Relaxed structures from a DFT study of an O vacancy near the interface of orthorhombic Hf0.5Zr0.5O2(100) on amorphous SiO2

They can include metastable forms and reference structures, such as a clean host or a free molecule. Learned potentials proposed many of the starting structures, and made any amorphous part.

A periodic cell (Hf25O173Si37Zr25, charge -2), relaxed in HSE06:
260
Lattice="11.3069 0 0 0.0483 11.343 0 0 0 25.8547" pbc="T T T"
O 9.716 7.989 0.037
O 11.239 10.228 0.068
O 6.754 1.07 0.184
O 2.906 5.999 0.158
O 4.979 7.643 0.246
O 7.29 8.859 0.249
O 9.332 1.89 0.278
O 0.388 6.802 0.303
O 4.938 4.17 0.402
O 2.479 10.932 0.385
Zr 2.404 1.842 0.982
Zr 9.129 4.142 0.969
Hf 1.12 5.008 1.02
Hf 3.582 9.323 1.127
Zr 11.329 8.579 1.248
Zr 4.658 5.855 1.339
Zr 6.848 10.693 1.309
Hf 5.915 2.808 1.378
Hf 8.238 7.414 1.419
Hf 10.469 0.601 1.45
O 8.801 10.766 1.742
O 4.244 1.644 1.778
O 10.918 3.721 1.848
O 6.594 6.244 1.922
O 1.898 8.459 1.907
O 7.688 3.343 2.43
O 2.003 3.411 2.445
O 5.32 10.089 2.414
O 0.941 1.092 2.452
O 3.162 5.595 2.64
O 8.902 5.622 2.576
O 9.905 7.941 2.567
O 6.473 1.035 2.743
O 4.197 7.89 2.686
O 11.031 10.237 2.702
O 0.695 6.17 2.917
O 7.491 8.729 2.943
O 5.285 4.1 2.997
O 3.029 10.74 3.008
O 9.8 1.645 3.091
Zr 4.604 0.53 3.632
Zr 0.237 2.86 3.642
Zr 7.091 5.138 3.677
Zr 2.475 7.333 3.695
Zr 9.269 9.702 3.756
Hf 7.956 1.828 4.035
Hf 3.401 4.096 4.031
Hf 10.314 6.32 4.04
Hf 5.66 8.606 4.018
Hf 1.27 10.886 3.991
O 3.478 1.989 4.427
O 10.336 4.264 4.519
O 1.278 8.809 4.503
O 8.127 11.143 4.527
O 5.91 6.541 4.592
O 0.518 1.284 5.009
O 7.329 3.574 5.042
O 9.621 8.116 5.036
O 5.088 10.376 5.015
O 2.743 5.822 5.123
O 1.664 3.554 5.232
O 8.484 5.878 5.201
O 6.21 1.344 5.327
O 3.989 8.094 5.261
O 10.736 10.393 5.273
O 7.044 8.904 5.628
O 9.197 2.057 5.741
O 4.59 4.2 5.71
O 0.207 6.54 5.713
O 2.493 11.094 5.697
Zr 2.331 1.802 6.284
Zr 9.061 4.134 6.311
Zr 0.066 8.634 6.271
Zr 6.855 10.956 6.3
Zr 4.779 6.237 6.407
Hf 10.369 0.661 6.603
Hf 8.044 7.474 6.643
Hf 3.644 9.651 6.598
Hf 5.878 2.989 6.694
Hf 1.389 5.141 6.668
O 1.9 8.573 7.133
O 4.131 1.738 7.166
O 10.922 4.012 7.173
O 8.7 10.89 7.165
O 0.835 1.145 7.573
O 9.888 7.972 7.645
O 5.398 10.22 7.593
O 3.169 5.637 7.733
O 7.716 3.365 7.794
O 8.719 5.729 7.799
O 11.056 10.232 7.815
O 1.971 3.397 7.939
O 4.196 8.003 7.901
O 6.53 1.143 7.975
O 0.746 6.279 8.334
O 7.573 8.707 8.318
O 9.795 1.728 8.442
O 3.069 10.835 8.356
O 5.206 3.819 8.51
Zr 6.85 5.219 8.738
Zr 4.742 0.644 8.927
Zr 0.152 2.892 8.932
Zr 2.481 7.423 8.883
Zr 9.263 9.791 8.863
Hf 1.237 10.838 9.134
Hf 10.175 6.439 9.166
Hf 5.728 8.629 9.192
Hf 7.918 1.949 9.364
Hf 3.392 4.033 9.369
O 5.588 6.548 9.643
O 1.218 8.789 9.665
O 10.303 4.375 9.814
O 3.514 1.946 10
O 8.323 11.288 10.001
O 0.669 1.229 10.082
O 9.602 8.2 10.227
O 5.215 10.443 10.153
O 2.696 5.838 10.28
O 8.438 6.012 10.394
O 10.737 10.412 10.364
O 7.278 3.719 10.46
O 6.182 1.449 10.614
O 1.588 3.554 10.636
O 3.874 8.205 10.589
O 6.992 8.924 10.932
O 11.305 6.583 10.993
O 9.169 2.234 11.131
O 4.603 4.297 11.094
O 2.284 10.848 11.129
Zr 4.438 6.403 11.445
Zr 0.111 8.69 11.427
Zr 2.166 1.559 11.502
Zr 9.007 4.314 11.463
Zr 6.714 10.941 11.629
Hf 9.932 0.422 11.653
Hf 1.204 5.286 11.84
Hf 8.231 7.573 11.808
Hf 5.902 3.062 12.079
O 6.375 6.399 12.135
O 1.772 8.257 12.326
Hf 3.332 9.479 12.296
O 10.84 4.014 12.509
O 0.24 1.498 12.588
O 8.416 11.116 12.589
O 2.97 5.836 12.839
O 9.884 8.199 12.884
O 10.936 10.36 12.944
O 3.436 1.04 12.991
O 8.764 5.826 12.989
O 5.123 10.419 13.043
O 6.065 1.28 13.111
O 7.438 3.822 13.247
O 4.606 7.743 13.2
O 1.871 3.288 13.274
Si 0.257 2.885 13.385
O 7.284 8.302 13.527
O 4.532 3.438 13.6
Si 6.104 7.256 13.55
Si 4.77 0.533 13.751
O 0.764 5.864 13.777
Si 10.313 9.303 14.007
Si 7.798 5.173 14.131
O 2.707 9.863 14.192
Si 2.239 6.135 14.32
Si 3.15 3.526 14.37
O 6.479 6.043 14.605
O 0.274 8.772 14.845
O 11.025 2.689 14.854
O 9.182 9.617 15.13
O 2.858 4.899 15.172
O 2.48 7.445 15.215
Si 1.854 8.944 15.179
O 4.754 0.683 15.391
O 2.854 2.379 15.49
O 8.673 5.013 15.488
O 0.352 0.314 15.991
Si 11.058 1.791 16.184
Si 4.101 1.838 16.348
O 5.067 3.147 16.541
O 9.502 7.375 16.475
O 9.509 1.599 16.606
Si 9.203 8.966 16.62
Si 9.387 5.787 16.721
O 1.768 9.564 16.706
O 10.784 5.035 17.061
Si 0.535 10.508 17.147
O 0.533 2.661 17.302
O 7.495 3.072 17.355
O 7.78 9.169 17.431
O 10.432 9.709 17.395
Si 6.029 3.58 17.756
O 3.681 1.404 17.866
Si 8.707 2.174 17.874
Si 11.076 3.832 18.116
O 8.612 5.577 18.112
O 6.078 5.157 18.15
O 0.783 0.005 18.509
O 8.115 0.937 18.71
O 9.739 3.107 18.714
Si 7.074 8.924 18.894
Si 7.317 5.814 19.003
O 5.548 2.756 19.058
O 5.463 9.071 19.196
Si 4.242 1.853 19.336
O 0.651 4.346 19.34
O 7.296 7.386 19.286
O 1.292 6.899 19.695
O 7.791 9.955 19.913
Si 8.457 0.052 20.01
O 0.588 9.371 20.041
Si 0.322 10.944 19.988
O 4.694 0.54 20.136
O 10.072 11.208 20.151
O 3.289 2.662 20.385
O 7.443 5.072 20.423
Si 1.167 5.437 20.381
O 3.098 8.711 20.433
Si 1.558 8.232 20.576
Si 4.702 8.801 20.627
O 2.638 5.087 20.906
O 0.995 0.416 21.16
O 5.072 4.344 21.249
O 7.982 0.871 21.292
Si 3.555 3.894 21.444
O 5.223 7.463 21.372
Si 4.68 0.181 21.719
Si 6.579 4.619 21.709
O 0.203 5.533 21.68
O 5.065 9.957 21.703
O 1.043 7.961 22.087
O 7.238 3.259 22.252
O 3.258 0.435 22.372
O 5.741 1.078 22.538
Si 7.241 1.667 22.45
Si 1.686 0.645 22.592
O 6.517 5.778 22.836
Si 0.468 6.638 22.851
Si 5.487 7.032 22.919
O 3.322 3.659 23.029
O 1.367 2.121 23.169
O 4.114 6.681 23.662
O 10.419 6.773 23.702
O 1.248 10.904 23.696
O 8.079 1.408 23.804
O 1.655 6.253 23.846
O 6.188 8.231 23.767
Si 2.473 2.848 24.162
Si 2.86 6.961 24.693
O 3.287 1.735 24.971
O 2.714 8.487 25.178
Si 7.942 1.91 25.315
Si 10.215 6.457 25.303
Si 5.897 8.684 25.281
Si 1.166 11.079 25.292
O 1.858 3.584 25.516
O 10.702 4.826 25.565
O 7.461 3.413 25.653
O 5.23 10.107 25.66
O 0.597 1.201 25.786
O 8.654 5.912 25.83

A periodic cell (Hf50O347Si74Zr50, charge +2), relaxed in HSE06:
521
Lattice="11.3553 11.343 0 -11.2586 11.343 0 0 0 25.8547" pbc="T T T"
O -1.627 7.993 0.011
O -2.632 17.258 0.023
O -1.578 19.341 0.034
O -0.057 21.615 0.047
O -0.112 10.27 0.056
O 2.877 6.015 0.199
O 4.974 7.645 0.231
O -6.361 7.658 0.236
O -4.519 12.426 0.19
O 6.793 12.411 0.187
O 2.92 17.352 0.168
O 0.329 6.784 0.325
O -4.046 8.851 0.261
O 7.273 8.852 0.279
O -1.95 13.245 0.302
O 9.358 13.242 0.282
O 0.377 18.127 0.335
O -8.853 10.934 0.377
O 2.451 10.928 0.374
O -6.323 15.518 0.446
O 4.934 15.473 0.421
Zr -2.202 4.128 0.949
Hf 1.072 4.966 0.923
Hf 1.136 16.318 0.936
Hf -7.751 9.296 1.047
Hf 3.57 9.306 1.034
Zr -8.834 13.185 0.95
Zr 2.464 13.188 0.952
Zr -2.141 15.473 0.966
Zr -0.029 8.602 1.19
Zr 0.044 19.953 1.194
Zr 4.647 5.878 1.325
Zr -4.473 10.697 1.274
Zr 6.837 10.698 1.292
Zr 4.693 17.189 1.29
Hf -3.085 7.402 1.402
Hf -0.799 11.954 1.443
Hf 10.522 11.969 1.427
Hf -5.331 14.142 1.387
Hf 5.961 14.127 1.371
Hf -3.021 18.765 1.443
O -0.402 3.716 1.843
O -2.519 10.754 1.755
O 8.802 10.763 1.761
O -7.012 12.995 1.807
O 4.288 12.955 1.796
O -4.723 6.209 1.873
O 1.858 8.483 1.877
O -0.351 15.072 1.859
O 1.908 19.807 1.898
O -4.714 17.656 2.04
O 2.022 3.431 2.444
O -5.974 10.112 2.415
O 5.325 10.1 2.421
O 7.737 14.678 2.437
O 2.065 14.767 2.443
O 0.936 1.117 2.459
O 0.975 12.449 2.47
O -3.567 14.705 2.471
O -2.423 5.618 2.589
O -1.405 7.939 2.558
O 4.177 7.921 2.644
O -2.385 16.975 2.618
O -1.337 19.294 2.574
O 3.248 5.61 2.722
O -7.146 7.945 2.663
O -0.281 10.239 2.691
O 3.277 16.949 2.675
O -0.208 21.597 2.681
O -4.773 12.389 2.759
O 6.525 12.374 2.755
O 0.711 6.164 2.933
O 0.769 17.492 2.943
O -3.817 8.696 2.966
O 7.504 8.737 2.986
O -8.283 10.772 3.029
O 3.013 10.751 3.045
O -5.944 15.408 3.05
O 5.343 15.383 3.018
O -1.509 1.637 3.109
O -1.47 12.985 3.116
Zr 0.254 2.864 3.616
Zr 2.396 7.373 3.559
Zr -6.655 11.859 3.616
Zr 4.635 11.866 3.616
Zr 0.309 14.203 3.619
Zr 2.489 18.685 3.619
Zr -4.257 5.127 3.652
Zr -2.042 9.702 3.722
Zr 9.287 9.755 3.701
Zr -4.193 16.475 3.692
Hf 3.426 4.054 4.014
Hf -1.006 6.31 4.011
Hf -5.651 8.604 3.964
Hf 5.659 8.609 3.973
Hf -10.037 10.911 3.98
Hf 1.249 10.895 3.982
Hf -3.305 13.166 4.035
Hf 8 13.174 4.021
Hf 3.476 15.436 4.024
Hf -0.918 17.642 4.01
O -0.951 4.258 4.532
O -5.471 6.549 4.48
O 1.229 8.801 4.5
O -3.188 11.123 4.54
O 8.119 11.133 4.542
O -7.731 13.34 4.486
O 3.548 13.346 4.472
O -0.921 15.599 4.538
O 1.335 20.169 4.508
O 5.932 6.562 4.794
O 0.526 1.307 5.032
O 5.081 10.339 5.029
O -6.228 10.359 5.034
O 0.56 12.638 5.036
O -1.642 19.483 5.045
O 2.708 5.848 5.138
O -1.729 8.104 5.054
O -3.965 14.927 5.103
O 7.348 14.915 5.065
O 2.807 17.176 5.129
O 1.697 3.562 5.243
O -2.833 5.835 5.217
O 3.884 8.109 5.178
O 1.716 14.914 5.243
O -7.346 8.094 5.269
O -0.589 10.387 5.274
O 6.235 12.648 5.34
O -2.762 17.203 5.261
O -0.516 21.748 5.264
O -5.047 12.648 5.362
O 0.163 6.535 5.727
O -4.326 8.839 5.669
O 6.998 8.861 5.663
O -8.816 11.109 5.721
O 2.478 11.102 5.714
O 4.734 15.618 5.718
O -6.572 15.65 5.722
O 0.256 17.911 5.709
O -2.073 13.401 5.77
O 9.225 13.385 5.756
Zr 4.345 6.363 6.193
Zr -2.218 4.094 6.295
Zr 0.073 8.633 6.264
Zr -4.438 10.89 6.293
Zr 6.864 10.916 6.291
Zr -8.95 13.149 6.299
Zr 2.356 13.162 6.282
Zr -2.164 15.425 6.306
Zr 4.628 17.701 6.286
Zr 0.187 20.011 6.261
Hf -2.983 18.895 6.509
Hf -3.184 7.432 6.59
Hf -7.636 9.696 6.616
Hf 3.647 9.699 6.595
Hf -0.884 11.977 6.611
Hf 10.417 11.99 6.609
Hf 1.29 5.121 6.678
Hf -5.401 14.225 6.681
Hf 5.899 14.233 6.666
Hf 1.415 16.51 6.669
O -4.877 6.25 7.114
O 1.947 8.545 7.114
O 1.996 19.934 7.146
O -0.385 3.978 7.187
O 8.691 10.838 7.168
O -2.623 10.865 7.191
O 4.173 13.103 7.198
O -7.124 13.151 7.226
O -0.378 15.456 7.229
O 0.824 1.139 7.599
O -1.414 7.968 7.64
O 5.4 10.244 7.647
O 0.877 12.498 7.598
O -1.309 19.288 7.619
O 3.09 5.65 7.689
O -5.89 10.259 7.66
O 7.67 14.786 7.721
O 3.193 17.025 7.697
O -2.535 5.699 7.841
O 4.335 7.924 7.751
O -0.257 10.225 7.819
O -3.623 14.794 7.774
O -2.824 17.196 7.829
O -0.223 21.571 7.827
O -7.024 7.998 7.869
O 2.008 14.767 7.932
O 1.963 3.394 7.954
O -4.743 12.537 8.005
O 6.567 12.509 7.977
O 7.53 8.586 8.237
O 0.745 6.287 8.348
O -3.778 8.588 8.318
O -1.536 1.758 8.424
O 3.072 10.806 8.359
O -8.229 10.855 8.37
O -1.471 13.109 8.421
O 5.291 15.32 8.418
O -6.004 15.439 8.353
O 0.803 17.643 8.353
Zr -4.364 5.227 8.915
Zr 2.503 7.445 8.857
Zr -2.067 9.733 8.881
Zr 9.22 9.757 8.888
Zr 2.565 18.789 8.895
Zr 0.162 2.876 8.969
Zr -6.506 11.981 8.985
Zr 4.792 11.99 8.965
Zr 0.232 14.234 8.966
Hf -10.078 10.83 9.148
Zr -4.309 16.436 9.116
Hf -1.105 6.426 9.189
Hf 5.732 8.731 9.241
Hf 1.227 10.836 9.152
Hf -1.071 17.736 9.169
Hf 3.409 4.035 9.34
Hf -5.589 8.711 9.293
Hf 3.474 15.392 9.348
Hf -3.288 13.223 9.376
Hf 7.98 13.282 9.353
O 5.771 6.626 9.522
O 1.223 8.775 9.635
O -5.594 6.62 9.685
O 1.278 20.132 9.653
O -0.983 4.365 9.836
O -0.99 15.692 9.809
O 8.297 11.286 9.949
O -2.992 11.267 9.972
O -7.69 13.339 10.012
O 3.577 13.323 9.978
O 0.643 1.217 10.114
O 0.689 12.572 10.111
O 2.742 5.824 10.231
O -1.694 8.165 10.232
O 5.169 10.47 10.241
O -1.653 19.481 10.188
O -6.129 10.469 10.254
O 2.787 17.181 10.258
O -2.886 5.979 10.404
O 3.925 8.186 10.441
O -0.573 10.381 10.365
O 7.358 15.058 10.413
O -0.547 21.72 10.361
O -7.406 8.204 10.542
O -3.922 14.999 10.486
O -2.81 17.28 10.455
O 1.63 3.547 10.631
O 6.243 12.804 10.622
O 1.645 14.903 10.623
O -5.046 12.785 10.66
O -4.274 8.963 10.941
O 7.061 8.97 10.868
O 0.019 6.565 11.009
O -6.508 15.691 10.98
O 4.711 15.655 11.042
O 0.044 17.886 10.981
O -2.135 2.218 11.137
O -9.02 10.859 11.12
O 2.28 10.864 11.102
O -2.057 13.547 11.164
Zr 4.444 6.419 11.4
Zr 0.146 8.666 11.444
Zr 4.518 17.755 11.448
Zr 0.178 20.005 11.431
Zr -2.263 4.287 11.505
Zr -9.072 12.896 11.528
Zr 2.237 12.907 11.516
Zr -2.174 15.607 11.564
Zr -4.562 10.953 11.709
Zr 6.748 10.976 11.67
Hf -1.241 11.747 11.691
Hf 10.054 11.763 11.671
Hf -3.062 7.569 11.84
Hf -3.011 18.915 11.814
Hf 1.234 5.271 11.851
Hf 1.299 16.632 11.854
O 6.38 6.427 12.079
Hf -5.353 14.375 12.148
Hf 5.961 14.405 12.116
O -4.915 6.397 12.153
O 1.864 8.244 12.234
Hf -7.955 9.499 12.318
Hf 3.37 9.533 12.303
O 1.865 19.574 12.264
O -0.434 4.003 12.518
O -0.365 15.337 12.532
O 0.282 1.495 12.608
O -2.838 11.125 12.592
O 8.465 11.125 12.57
O 0.348 12.83 12.616
O 3.036 5.823 12.8
O 3.069 17.173 12.834
O -1.4 8.194 12.876
O -0.318 10.327 12.948
O 3.539 12.344 12.947
O -1.366 19.538 12.86
O -0.288 21.674 12.935
O -2.52 5.821 12.992
O -7.783 12.356 12.975
O -2.49 17.169 13.009
O 4.615 7.784 13.101
O -6.149 10.403 13.089
O 5.186 10.411 13.076
O 6.149 12.625 13.126
O -6.681 7.763 13.17
O -5.172 12.613 13.172
O -3.81 15.174 13.242
O 7.509 15.177 13.225
O 1.891 3.292 13.275
O 1.962 14.63 13.273
Si 0.281 2.88 13.42
Si 0.358 14.212 13.433
Si 6.099 7.279 13.507
O -4.012 8.313 13.519
O 7.28 8.326 13.471
O -6.745 14.783 13.544
Si -5.192 7.263 13.567
O 4.593 14.776 13.573
O 0.834 5.878 13.755
Si -6.475 11.852 13.803
Si 4.858 11.867 13.778
O 0.863 17.207 13.765
Si -0.953 9.274 14.027
Si -0.923 20.625 14.014
O 2.709 9.882 14.142
Si -3.488 5.176 14.152
O -8.614 9.862 14.164
Si -3.468 16.53 14.156
Si 2.312 6.145 14.3
Si 2.335 17.479 14.326
Si 3.16 3.519 14.386
Si 3.23 14.864 14.392
O -4.812 6.049 14.609
O -4.807 17.407 14.553
O 0.336 8.707 14.797
O 0.353 20.06 14.804
O -0.274 2.681 14.869
O -0.212 14.012 14.877
O -2.077 9.593 15.139
O 9.199 9.588 15.12
O 2.915 4.91 15.156
O 2.585 7.467 15.154
Si 1.898 8.941 15.162
O 2.951 16.243 15.174
O 2.586 18.798 15.193
Si 1.916 20.279 15.183
O -6.518 12.011 15.423
O 4.817 12.022 15.399
O -2.615 4.999 15.491
O -8.395 13.709 15.477
O 2.925 13.701 15.475
O -2.618 16.361 15.506
O -10.908 11.64 15.983
O 0.413 11.634 16
Si -0.253 1.771 16.205
Si -0.203 13.102 16.217
Si -7.166 13.178 16.381
Si 4.161 13.174 16.372
O -1.782 7.352 16.459
O -6.208 14.493 16.534
O 5.114 14.49 16.538
O -1.747 18.7 16.456
Si -2.071 8.94 16.642
O -1.757 12.911 16.606
O 9.551 12.93 16.602
Si -2.052 20.288 16.628
Si -1.902 5.769 16.741
O 1.816 9.555 16.672
Si -1.868 17.119 16.742
O 1.823 20.901 16.691
O -0.481 16.34 17.043
O -0.51 5.008 17.062
Si 0.579 10.483 17.154
Si 0.588 21.841 17.15
O 0.541 2.637 17.312
O 0.577 13.974 17.328
O -3.776 14.406 17.314
O 7.541 14.409 17.344
O 7.785 9.148 17.428
O -3.49 9.154 17.444
O -0.817 9.663 17.39
O -0.813 21.029 17.381
Si -5.229 14.921 17.752
Si 6.082 14.92 17.763
O -7.6 12.745 17.882
O 3.726 12.733 17.871
Si -2.578 13.502 17.863
Si 8.748 13.507 17.875
Si -0.226 3.809 18.128
O -2.687 5.569 18.119
Si -0.201 15.152 18.125
O -5.168 16.495 18.148
O -2.633 16.918 18.13
O 6.135 16.496 18.156
O -10.466 11.328 18.507
O 0.912 11.288 18.517
O -1.57 3.09 18.713
O -3.203 12.285 18.701
O 8.151 12.269 18.701
O -1.547 14.433 18.703
Si -4.221 8.916 18.905
Si 7.077 8.915 18.9
Si -3.983 5.809 19.015
O -5.714 14.092 19.046
Si -3.936 17.151 19.015
O 5.594 14.086 19.054
O -5.837 9.059 19.188
O 5.466 9.064 19.196
O 0.661 4.325 19.345
O -3.997 7.38 19.3
O 7.297 7.379 19.297
Si -7.017 13.191 19.348
Si 4.289 13.185 19.344
O 0.672 15.677 19.348
O 1.267 6.892 19.701
O 1.311 18.232 19.7
O 7.802 9.946 19.909
O -3.515 9.958 19.92
Si 0.323 10.929 19.98
O -1.229 11.24 20.04
Si -2.804 11.401 19.988
Si 8.504 11.392 20.004
Si 0.366 22.279 19.986
O 0.548 9.356 20.113
O 10.075 11.232 20.145
O -6.559 11.878 20.14
O 4.737 11.872 20.143
O 0.612 20.705 20.064
O -3.859 5.063 20.434
Si 1.164 5.426 20.379
O -8.222 8.7 20.412
O 3.086 8.71 20.408
O -7.971 14.001 20.393
O 3.329 13.998 20.383
O -3.804 16.403 20.431
Si 1.184 16.771 20.384
Si 1.555 8.22 20.585
Si -6.618 8.786 20.606
Si 4.689 8.79 20.615
Si 1.595 19.565 20.575
O 2.638 5.094 20.914
O 2.65 16.422 20.925
O -10.241 11.756 21.141
O 1.016 11.77 21.154
O -6.179 15.687 21.233
O 5.107 15.702 21.221
O -3.224 12.214 21.296
O 8.018 12.209 21.284
Si 3.564 3.9 21.429
O -6.111 7.443 21.36
O 5.193 7.446 21.371
Si 3.597 15.238 21.424
O 0.204 5.505 21.687
O -6.258 9.931 21.697
O 5.047 9.934 21.708
Si -6.565 11.502 21.718
Si 4.72 11.503 21.722
Si -4.675 15.949 21.707
Si 6.612 15.953 21.702
O 0.215 16.868 21.684
O 1.104 7.918 22.117
O 1.108 19.284 22.101
O -4.029 14.589 22.267
O 7.25 14.591 22.265
O -7.978 11.778 22.395
O 3.295 11.761 22.381
Si -4.001 12.995 22.436
Si 7.269 12.997 22.436
O -5.486 12.377 22.539
Si -9.554 11.981 22.566
Si 1.724 11.984 22.569
O 5.779 12.392 22.554
O -4.823 5.759 22.847
Si 0.473 6.609 22.846
O -4.753 17.104 22.845
Si 0.487 17.973 22.841
Si -5.844 7.017 22.898
Si 5.477 7.014 22.905
O 3.349 3.666 23.025
O 3.392 14.999 23.022
O 1.388 2.108 23.169
O 1.42 13.456 23.172
O 4.109 6.668 23.682
O -0.891 6.772 23.692
O -10.062 10.908 23.682
O 1.222 10.912 23.689
O 4.134 18.031 23.667
O -0.868 18.123 23.708
O -5.132 8.211 23.758
O 6.192 8.211 23.76
O 8.117 12.744 23.798
O -3.17 12.75 23.811
O 1.623 6.204 23.895
O 1.649 17.569 23.876
Si 2.499 2.842 24.129
Si 2.535 14.186 24.13
Si 2.846 6.933 24.684
Si 2.871 18.289 24.671
O -7.944 13.095 24.984
O 3.343 13.089 24.982
O 2.692 8.465 25.176
O 2.707 19.815 25.181
Si -1.12 6.45 25.274
Si -5.423 8.679 25.255
Si 5.906 8.676 25.259
Si -10.159 11.102 25.263
Si 1.138 11.104 25.271
Si -3.328 13.26 25.304
Si 7.974 13.252 25.293
Si -1.082 17.801 25.294
O 1.865 3.579 25.49
O -0.634 4.8 25.528
O 1.9 14.924 25.489
O -0.599 16.152 25.542
O -6.091 10.105 25.645
O 5.227 10.098 25.649
O -3.811 14.759 25.68
O 7.483 14.751 25.664
O 0.6 1.225 25.789
O -2.664 5.904 25.832
O 0.638 12.566 25.805
